Relaxed crystal structures

Fe(SeO4)F (C2/c), relaxed in r2SCAN+U:
{"group": "C2/c", "cell": {"a": 7.588, "b": 7.308, "c": 7.513, "beta": 120.13}, "sites": [["Fe", "4a", 0, 0, 0], ["Se", "4e", 0, 0.3881, 0.25], ["O", "8f", 0.0185, 0.2639, 0.4417], ["O", "8f", 0.1975, 0.4758, 0.8385], ["F", "4e", 0, 0.9303, 0.25]]}

Fe(SeO4)(OH) (Cc), relaxed in r2SCAN+U:
{"group": "Cc", "cell": {"a": 7.663, "b": 7.377, "c": 7.505, "beta": 119.79}, "sites": [["Fe", "4a", 0, -0.0005, 0], ["Se", "4a", 0.0002, 0.3881, 0.2494], ["O", "4a", 0.0171, 0.2627, 0.4391], ["O", "4a", 0.9847, 0.7382, 0.5612], ["O", "4a", 0.1933, 0.4737, 0.8382], ["O", "4a", 0.8064, 0.5236, 0.161], ["O", "4a", 0.0045, 0.9157, 0.2525], ["H", "4a", 0.0382, 0.7876, 0.2705]]}

Fe(OH)2F (Cc), relaxed in r2SCAN+U:
{"group": "Cc", "cell": {"a": 9.559, "b": 5.152, "c": 5.607, "beta": 128.67}, "sites": [["Fe", "4a", 0.25, 0.2656, 0], ["F", "4a", 0.8224, 0.4735, 0.8528], ["O", "4a", 0.0019, 0.8892, 0.2538], ["O", "4a", 0.1708, 0.5392, 0.1348], ["H", "4a", 0.0119, 0.0414, 0.3651], ["H", "4a", 0.0449, 0.4989, 0.0326]]}
